Relaxed structures from a DFT study of these cases:
- FC6H4NH2 adsorbed on bare W(110)
- the reaction FC6H4NH2 → C6H5FN* + H* (by N-H scission) on bare W(110)
- the reaction FC6H4NH2 → C6H5FN* + H* (by C-H scission) on bare W(110)

They can include metastable forms and reference structures, such as a clean host or a free molecule. Learned potentials proposed many of the starting structures, and made any amorphous part.

A slab (C6FH6NW64), relaxed in r2SCAN+rVV10 with the first 32 atoms held:
78
Lattice="10.9511 0 0 -3.6504 10.3248 0 0 0 27.5" pbc="T T F"
W 0.913 1.291 6
W 3.65 1.291 6
W 6.388 1.291 6
W 9.126 1.291 6
W 0 3.872 6
W 2.738 3.872 6
W 5.476 3.872 6
W 8.213 3.872 6
W -0.913 6.453 6
W 1.825 6.453 6
W 4.563 6.453 6
W 7.301 6.453 6
W -1.825 9.034 6
W 0.913 9.034 6
W 3.65 9.034 6
W 6.388 9.034 6
W 0 0 8.235
W 2.738 0 8.235
W 5.476 0 8.235
W 8.213 0 8.235
W -0.913 2.581 8.235
W 1.825 2.581 8.235
W 4.563 2.581 8.235
W 7.301 2.581 8.235
W -1.825 5.162 8.235
W 0.913 5.162 8.235
W 3.65 5.162 8.235
W 6.388 5.162 8.235
W -2.738 7.744 8.235
W 0 7.744 8.235
W 2.738 7.744 8.235
W 5.476 7.744 8.235
W 0.9 1.294 10.484
W 3.646 1.291 10.471
W 6.383 1.295 10.483
W 9.117 1.277 10.459
W -0.016 3.872 10.472
W 2.725 3.877 10.481
W 5.467 3.874 10.466
W 8.211 3.856 10.465
W 7.315 6.445 10.48
W -0.894 6.453 10.485
W 1.82 6.472 10.471
W 4.564 6.454 10.466
W -1.816 9.03 10.482
W 0.911 9.048 10.477
W 3.651 9.035 10.484
W 6.391 9.036 10.477
W 2.731 0.016 12.637
W 5.472 0.008 12.641
W 8.216 0.004 12.628
W 4.554 2.598 12.638
W 7.283 2.589 12.621
W 3.674 5.184 12.629
W 6.356 5.173 12.627
W 5.471 7.749 12.647
W 2.745 7.756 12.612
W 8.173 7.759 12.626
W 1.883 2.582 12.655
W 10.018 2.568 12.713
W 0.943 5.142 12.711
W -0.023 7.749 12.733
W -3.644 10.323 12.65
W 9.071 5.165 12.753
C 0.816 3.6 14.587
C -0.479 2.913 14.789
C 9.289 3.765 14.775
C -0.242 5.8 14.798
H 1.672 2.98 14.921
C 0.954 5.023 14.905
C -1.578 5.226 14.908
N -0.12 7.231 14.948
H 8.396 3.316 15.205
H 1.83 5.411 15.411
H 0.73 7.497 15.434
H -0.92 7.653 15.408
H 8.649 5.724 15.546
F -0.463 1.946 15.785

A slab (C6FH6NW64), relaxed in r2SCAN+rVV10 with the first 32 atoms held:
78
Lattice="10.9511 0 0 -3.6504 10.3248 0 0 0 27.5" pbc="T T F"
W 0.913 1.291 6
W 3.65 1.291 6
W 6.388 1.291 6
W 9.126 1.291 6
W 0 3.872 6
W 2.738 3.872 6
W 5.476 3.872 6
W 8.213 3.872 6
W -0.913 6.453 6
W 1.825 6.453 6
W 4.563 6.453 6
W 7.301 6.453 6
W -1.825 9.034 6
W 0.913 9.034 6
W 3.65 9.034 6
W 6.388 9.034 6
W 0 0 8.235
W 2.738 0 8.235
W 5.476 0 8.235
W 8.213 0 8.235
W -0.913 2.581 8.235
W 1.825 2.581 8.235
W 4.563 2.581 8.235
W 7.301 2.581 8.235
W -1.825 5.162 8.235
W 0.913 5.162 8.235
W 3.65 5.162 8.235
W 6.388 5.162 8.235
W -2.738 7.744 8.235
W 0 7.744 8.235
W 2.738 7.744 8.235
W 5.476 7.744 8.235
W 0.919 1.287 10.483
W 3.656 1.284 10.466
W 6.389 1.292 10.466
W 9.126 1.291 10.484
W -0.009 3.859 10.46
W 2.723 3.864 10.465
W 5.463 3.883 10.48
W 8.214 3.875 10.477
W -0.904 6.442 10.484
W 1.831 6.438 10.472
W 4.556 6.47 10.485
W 7.294 6.46 10.482
W -1.823 9.03 10.471
W 0.921 9.024 10.481
W 3.67 9.035 10.472
W 6.402 9.037 10.476
W 5.488 0.029 12.629
W 8.222 0.011 12.611
W -0.909 2.585 12.628
W 1.838 2.567 12.622
W 4.584 2.555 12.627
W 7.308 2.578 12.647
W 6.416 5.129 12.626
W 9.123 5.168 12.65
W -2.721 7.743 12.636
W -3.641 10.324 12.64
W -0.894 10.322 12.638
W 0.907 5.14 12.714
W 5.489 7.723 12.733
W -0.019 7.798 12.655
W 2.708 7.766 12.711
W 3.672 5.111 12.753
C 1.296 7.129 14.584
C 2.279 4.849 14.776
C 1.081 5.68 14.79
C 3.723 6.867 14.797
C 3.627 5.416 14.909
N 5.032 7.459 14.948
H 0.426 7.729 14.916
C 2.591 7.735 14.903
H 2.154 3.858 15.207
H 5.696 6.845 15.408
H 4.998 8.349 15.435
H 2.662 8.687 15.417
H 4.34 4.9 15.545
F 0.164 5.375 15.787

A slab (C6FH6NW64), relaxed in r2SCAN+rVV10 with the first 32 atoms held:
78
Lattice="10.9511 0 0 -3.6504 10.3248 0 0 0 27.5" pbc="T T F"
W 0.913 1.291 6
W 3.65 1.291 6
W 6.388 1.291 6
W 9.126 1.291 6
W 0 3.872 6
W 2.738 3.872 6
W 5.476 3.872 6
W 8.213 3.872 6
W -0.913 6.453 6
W 1.825 6.453 6
W 4.563 6.453 6
W 7.301 6.453 6
W -1.825 9.034 6
W 0.913 9.034 6
W 3.65 9.034 6
W 6.388 9.034 6
W 0 0 8.235
W 2.738 0 8.235
W 5.476 0 8.235
W 8.213 0 8.235
W -0.913 2.581 8.235
W 1.825 2.581 8.235
W 4.563 2.581 8.235
W 7.301 2.581 8.235
W -1.825 5.162 8.235
W 0.913 5.162 8.235
W 3.65 5.162 8.235
W 6.388 5.162 8.235
W -2.738 7.744 8.235
W 0 7.744 8.235
W 2.738 7.744 8.235
W 5.476 7.744 8.235
W 0.913 1.291 10.484
W 3.653 1.293 10.477
W 6.397 1.286 10.482
W 9.124 1.304 10.476
W -0.005 3.876 10.483
W 2.729 3.859 10.46
W 5.463 3.876 10.484
W 8.209 3.872 10.47
W 1.823 6.437 10.465
W -0.921 6.455 10.466
W 4.547 6.453 10.472
W 7.288 6.458 10.481
W -1.824 9.036 10.466
W 0.927 9.026 10.48
W 3.668 9.034 10.485
W 6.382 9.053 10.472
W 0.007 0.012 12.612
W 2.732 0.006 12.648
W 5.434 0.016 12.626
W 1.828 2.585 12.628
W 7.295 2.596 12.636
W 10.034 2.59 12.641
W 0.895 5.171 12.622
W 9.117 5.179 12.638
W -2.716 7.764 12.629
W -0.033 7.755 12.627
W 8.19 0.006 12.733
W 4.569 2.579 12.65
W 3.631 5.149 12.714
W 6.447 5.162 12.655
W 5.506 7.722 12.71
W 2.682 7.747 12.754
C 5.37 6.176 14.584
C 4.076 5.49 14.791
C 2.893 6.342 14.774
C 4.314 8.378 14.796
H 6.226 5.556 14.917
C 5.51 7.6 14.902
C 2.978 7.804 14.909
N 4.437 9.809 14.947
H 2 5.894 15.204
H 6.382 7.984 15.418
H 5.285 10.072 15.439
H 3.635 10.231 15.404
H 2.254 8.303 15.547
F 4.094 4.524 15.787

A slab (C6FH6NW64), relaxed in r2SCAN+rVV10 with the first 32 atoms held:
78
Lattice="10.9511 0 0 -3.6504 10.3248 0 0 0 27.5" pbc="T T F"
W 0.913 1.291 6
W 3.65 1.291 6
W 6.388 1.291 6
W 9.126 1.291 6
W 0 3.872 6
W 2.738 3.872 6
W 5.476 3.872 6
W 8.213 3.872 6
W -0.913 6.453 6
W 1.825 6.453 6
W 4.563 6.453 6
W 7.301 6.453 6
W -1.825 9.034 6
W 0.913 9.034 6
W 3.65 9.034 6
W 6.388 9.034 6
W 0 0 8.235
W 2.738 0 8.235
W 5.476 0 8.235
W 8.213 0 8.235
W -0.913 2.581 8.235
W 1.825 2.581 8.235
W 4.563 2.581 8.235
W 7.301 2.581 8.235
W -1.825 5.162 8.235
W 0.913 5.162 8.235
W 3.65 5.162 8.235
W 6.388 5.162 8.235
W -2.738 7.744 8.235
W 0 7.744 8.235
W 2.738 7.744 8.235
W 5.476 7.744 8.235
W 0.893 1.285 10.463
W 3.639 1.299 10.486
W 6.386 1.29 10.474
W 9.122 1.28 10.463
W -0.002 3.873 10.487
W 2.736 3.892 10.463
W 5.48 3.867 10.471
W 8.226 3.861 10.481
W -0.899 6.445 10.48
W 7.309 6.447 10.477
W 1.834 6.46 10.462
W 4.57 6.452 10.481
W -1.819 9.032 10.471
W 0.913 9.036 10.474
W 3.652 9.033 10.485
W 6.391 9.028 10.481
W 4.598 2.556 12.641
W 7.291 2.569 12.628
W 6.376 5.15 12.626
W 3.661 5.152 12.627
W 2.739 7.744 12.625
W -2.731 7.759 12.626
W 0.009 7.757 12.627
W -3.638 10.318 12.627
W -0.878 10.3 12.64
W 4.564 10.323 12.626
W 1.862 2.555 12.732
W 10.029 2.568 12.726
W 0.922 5.177 12.725
W 9.084 5.192 12.716
W 5.484 7.737 12.65
W 1.835 10.318 12.654
C 0.391 2.066 14.722
C 1.837 4.113 14.715
C 1.747 2.643 14.833
C -0.612 4.309 14.828
C -0.798 2.883 14.917
C 0.67 4.961 14.915
N -1.767 5.124 14.964
H 0.337 1.041 15.094
H 2.785 4.507 15.089
H 8.39 4.657 15.384
H -1.592 6.03 15.382
H 9.327 2.494 15.501
H 0.761 5.869 15.501
F 2.561 2.07 15.791

A slab (C6FH6NW64), relaxed in r2SCAN+rVV10 with the first 32 atoms held:
78
Lattice="10.9511 0 0 -3.6504 10.3248 0 0 0 27.5" pbc="T T F"
W 0.913 1.291 6
W 3.65 1.291 6
W 6.388 1.291 6
W 9.126 1.291 6
W 0 3.872 6
W 2.738 3.872 6
W 5.476 3.872 6
W 8.213 3.872 6
W -0.913 6.453 6
W 1.825 6.453 6
W 4.563 6.453 6
W 7.301 6.453 6
W -1.825 9.034 6
W 0.913 9.034 6
W 3.65 9.034 6
W 6.388 9.034 6
W 0 0 8.235
W 2.738 0 8.235
W 5.476 0 8.235
W 8.213 0 8.235
W -0.913 2.581 8.235
W 1.825 2.581 8.235
W 4.563 2.581 8.235
W 7.301 2.581 8.235
W -1.825 5.162 8.235
W 0.913 5.162 8.235
W 3.65 5.162 8.235
W 6.388 5.162 8.235
W -2.738 7.744 8.235
W 0 7.744 8.235
W 2.738 7.744 8.235
W 5.476 7.744 8.235
W 0.911 1.29 10.474
W 3.647 1.28 10.463
W 6.368 1.285 10.464
W 9.115 1.299 10.486
W 0.004 3.867 10.471
W 2.75 3.861 10.481
W 5.473 3.873 10.488
W 8.212 3.892 10.464
W 1.834 6.447 10.478
W 4.577 6.445 10.48
W -0.905 6.452 10.481
W 7.309 6.46 10.462
W -1.824 9.033 10.485
W 0.915 9.028 10.481
W 3.656 9.032 10.47
W 6.389 9.036 10.474
W -0.878 2.556 12.641
W 1.815 2.569 12.628
W 0.901 5.15 12.626
W -1.814 5.152 12.628
W -2.736 7.745 12.625
W 2.746 7.759 12.626
W 5.484 7.757 12.627
W -0.912 10.324 12.625
W 1.838 10.318 12.626
W 4.597 10.3 12.64
W 4.553 2.568 12.728
W 7.337 2.553 12.732
W 3.608 5.194 12.717
W 6.397 5.177 12.723
W 0.008 7.737 12.65
W -3.641 10.318 12.654
C 5.871 2.072 14.723
C 7.316 4.119 14.715
C 7.227 2.649 14.834
C 4.867 4.314 14.829
C 4.68 2.888 14.916
C 6.149 4.966 14.916
N 3.711 5.128 14.965
H 5.818 1.048 15.098
H 8.264 4.515 15.087
H 2.917 4.659 15.386
H 3.885 6.033 15.385
H 3.858 2.499 15.507
H 6.24 5.876 15.498
F 8.041 2.079 15.794

A slab (C6FH6NW64), relaxed in r2SCAN+rVV10 with the first 32 atoms held:
78
Lattice="10.9511 0 0 -3.6504 10.3248 0 0 0 27.5" pbc="T T F"
W 0.913 1.291 6
W 3.65 1.291 6
W 6.388 1.291 6
W 9.126 1.291 6
W 0 3.872 6
W 2.738 3.872 6
W 5.476 3.872 6
W 8.213 3.872 6
W -0.913 6.453 6
W 1.825 6.453 6
W 4.563 6.453 6
W 7.301 6.453 6
W -1.825 9.034 6
W 0.913 9.034 6
W 3.65 9.034 6
W 6.388 9.034 6
W 0 0 8.235
W 2.738 0 8.235
W 5.476 0 8.235
W 8.213 0 8.235
W -0.913 2.581 8.235
W 1.825 2.581 8.235
W 4.563 2.581 8.235
W 7.301 2.581 8.235
W -1.825 5.162 8.235
W 0.913 5.162 8.235
W 3.65 5.162 8.235
W 6.388 5.162 8.235
W -2.738 7.744 8.235
W 0 7.744 8.235
W 2.738 7.744 8.235
W 5.476 7.744 8.235
W 0.914 1.277 10.472
W 3.637 1.287 10.475
W 6.379 1.299 10.481
W 9.121 1.294 10.471
W 0.014 3.861 10.483
W 2.755 3.875 10.479
W 5.478 3.883 10.466
W 8.216 3.872 10.472
W -0.913 6.453 10.471
W 1.825 6.453 10.473
W 4.558 6.46 10.487
W 7.299 6.454 10.486
W -1.831 9.023 10.464
W 0.904 9.041 10.478
W 3.648 9.036 10.474
W 6.382 9.039 10.486
W 8.199 0.008 12.643
W 10.936 0.009 12.625
W 7.317 2.589 12.634
W 10.01 2.59 12.634
W -1.828 5.173 12.646
W 0.888 5.185 12.627
W 6.395 5.168 12.62
W -0.001 7.737 12.625
W 8.208 7.745 12.624
W 2.724 7.761 12.639
W 5.47 7.754 12.649
W 2.731 0.012 12.72
W 4.574 2.584 12.711
W 3.636 5.182 12.655
W 1.857 10.31 12.653
W 1.794 2.616 12.761
C 4.376 0.88 14.616
C 3.312 3.068 14.744
H 5.261 0.296 14.935
C 1.926 1.043 14.901
C 4.536 2.327 14.868
C 1.978 2.514 14.92
C 3.101 0.251 14.984
F 3.42 4.41 15.115
H 1.003 0.609 15.281
H 0.22 8.744 15.394
H 5.327 2.697 15.508
H 1.292 3.046 15.569
H -1.42 8.866 15.647
N -0.537 9.364 15.677

A slab (C6FH6NW64), relaxed in r2SCAN+rVV10 with the first 32 atoms held:
78
Lattice="10.9511 0 0 -3.6504 10.3248 0 0 0 27.5" pbc="T T F"
W 0.913 1.291 6
W 3.65 1.291 6
W 6.388 1.291 6
W 9.126 1.291 6
W 0 3.872 6
W 2.738 3.872 6
W 5.476 3.872 6
W 8.213 3.872 6
W -0.913 6.453 6
W 1.825 6.453 6
W 4.563 6.453 6
W 7.301 6.453 6
W -1.825 9.034 6
W 0.913 9.034 6
W 3.65 9.034 6
W 6.388 9.034 6
W 0 0 8.235
W 2.738 0 8.235
W 5.476 0 8.235
W 8.213 0 8.235
W -0.913 2.581 8.235
W 1.825 2.581 8.235
W 4.563 2.581 8.235
W 7.301 2.581 8.235
W -1.825 5.162 8.235
W 0.913 5.162 8.235
W 3.65 5.162 8.235
W 6.388 5.162 8.235
W -2.738 7.744 8.235
W 0 7.744 8.235
W 2.738 7.744 8.235
W 5.476 7.744 8.235
W 0.907 1.287 10.476
W 3.646 1.278 10.458
W 6.37 1.286 10.466
W 9.112 1.301 10.493
W 0.001 3.871 10.467
W 2.747 3.859 10.477
W 5.463 3.88 10.491
W 8.21 3.892 10.467
W 1.841 6.444 10.49
W -0.905 6.451 10.478
W 4.576 6.451 10.475
W 7.311 6.461 10.456
W -1.822 9.033 10.481
W 0.919 9.026 10.481
W 3.652 9.033 10.469
W 6.389 9.04 10.478
W 2.74 0 12.618
W 5.495 0.002 12.627
W 1.818 2.567 12.619
W 0.887 5.143 12.625
W 9.126 5.145 12.627
W -2.737 7.743 12.617
W 0.002 7.735 12.646
W 2.739 7.77 12.634
W 5.488 7.76 12.612
W -0.895 2.577 12.662
W 4.553 2.571 12.718
W 7.303 2.58 12.739
W 6.382 5.189 12.711
W -3.63 10.316 12.658
W 4.574 10.316 12.658
W 3.596 5.195 12.808
H 9.711 0.883 13.759
C 5.825 2.098 14.768
C 7.244 4.156 14.754
C 4.766 4.35 14.849
C 7.167 2.69 14.854
C 4.629 2.909 14.916
C 6.066 4.987 14.898
N 3.657 5.174 14.879
H 5.783 1.073 15.139
H 8.185 4.562 15.126
H 2.853 4.731 15.314
H 3.772 2.495 15.437
H 6.131 5.93 15.427
F 8.016 2.113 15.777
